Relaxed point defects in KHfNO (P4/nmm)

Each is one defect in a periodic cell, named by the atoms that it adds and removes. Nearby atoms may have rearranged, and its site needn't be the most stable one. Unless it was free, the lattice is the bulk crystal's, which may come from another functional.

One Hf vacancy (Hf15K16N16O16, net moment 2 μB), relaxed in r2SCAN:
63
Lattice="-8.0829 -8.0829 0 8.0829 -8.0829 0 0 8.0829 8.3995" pbc="T T T"
K -1.113 -12.982 1.085
K -1.021 -9.068 1.103
K 2.978 -9.112 1.091
K -1.021 -5.073 1.103
K 2.978 -5.029 1.091
K -1.113 -1.16 1.085
K -4.957 -9.185 1.176
K -4.957 -4.957 1.176
O 4.916 -7.071 1.426
O -3.004 -11.103 1.513
O -3.197 -7.071 1.538
O 0.935 -7.071 1.509
O -3.004 -3.038 1.513
O 1.009 -11.193 1.553
O 1.009 -2.948 1.553
O -0.231 1.012 2.607
Hf 4.957 -7.071 3.323
Hf 0.981 -7.071 3.42
Hf -3.007 -3.021 3.432
Hf 5.076 -3.037 3.432
Hf 1.057 -11.101 3.482
Hf -3.046 -7.071 3.472
Hf 1.057 -3.04 3.482
N -0.764 1.012 3.739
N -2.989 -9.136 4.118
N 3.036 -7.071 4.067
N -2.989 -5.005 4.118
N 1.027 -9.062 4.237
N -1.006 -7.071 4.214
N 1.027 -5.08 4.237
N 5.153 -5.148 4.164
N 3.1 -3.108 4.155
N -4.983 -2.951 4.155
N -0.998 -3.034 4.246
N 7.085 -3.024 4.246
N -2.93 -0.91 4.164
N -7.031 -4.885 4.381
N 1.052 -1.174 4.381
N 3.25 1.012 4.503
Hf 3.064 -5.074 4.918
Hf -0.902 -1.088 4.942
Hf -5.018 -0.985 4.918
Hf -0.902 3.112 4.942
Hf -1.014 -9.085 4.952
Hf -5.049 -5.081 4.97
Hf -1.014 -5.057 4.952
Hf 3.034 -0.977 4.97
O 3.04 -5.115 6.834
O -0.994 -0.98 6.846
O -5.043 -0.943 6.834
O -0.994 3.005 6.846
O -0.997 -5.079 6.867
O 3.089 -1.1 6.889
O 7.086 -0.979 6.867
O 3.089 3.124 6.889
K 0.989 -7.071 7.091
K 1.111 1.012 7.149
K -3.036 -3.022 7.231
K 1.06 -3.016 7.247
K 5.047 -3.037 7.231
K 4.986 1.012 7.203
K 1.06 5.04 7.247
K -3.028 1.012 7.292
